Relaxed crystal structures

Y3TaPd12 (P4/mmm), relaxed in r2SCAN:
{"group": "P4/mmm", "cell": {"a": 4.048, "c": 16.263}, "sites": [["Y", "1a", 0, 0, 0], ["Y", "2g", 0, 0, 0.2515], ["Ta", "1b", 0, 0, 0.5], ["Pd", "1c", 0.5, 0.5, 0], ["Pd", "1d", 0.5, 0.5, 0.5], ["Pd", "2h", 0.5, 0.5, 0.2582], ["Pd", "4i", 0, 0.5, 0.1282], ["Pd", "4i", 0, 0.5, 0.3868]]}

TaRhGa (Pnma), relaxed in r2SCAN:
{"group": "Pnma", "cell": {"a": 6.204, "b": 4.186, "c": 7.283}, "sites": [["Ta", "4c", 0.0013, 0.25, 0.6892], ["Ga", "4c", 0.156, 0.25, 0.0746], ["Rh", "4c", 0.7454, 0.25, 0.094]]}

Ta4Nb4Re (I4/mmm), relaxed in r2SCAN:
{"group": "I4/mmm", "cell": {"a": 9.864, "c": 3.242}, "sites": [["Ta", "8h", 0.3385, 0.3385, 0], ["Nb", "8i", 0.3342, 0, 0], ["Re", "2a", 0, 0, 0]]}

Ta4Nb4Re (C2/m), relaxed in r2SCAN:
{"group": "C2/m", "cell": {"a": 9.866, "b": 4.617, "c": 8.455, "beta": 125.08}, "sites": [["Re", "2a", 0, 0, 0], ["Ta", "4i", 0.0034, 0, 0.3288], ["Ta", "4i", 0.3401, 0, 0.7819], ["Nb", "4i", 0.3239, 0, 0.1074], ["Nb", "4i", 0.3371, 0, 0.4425]]}
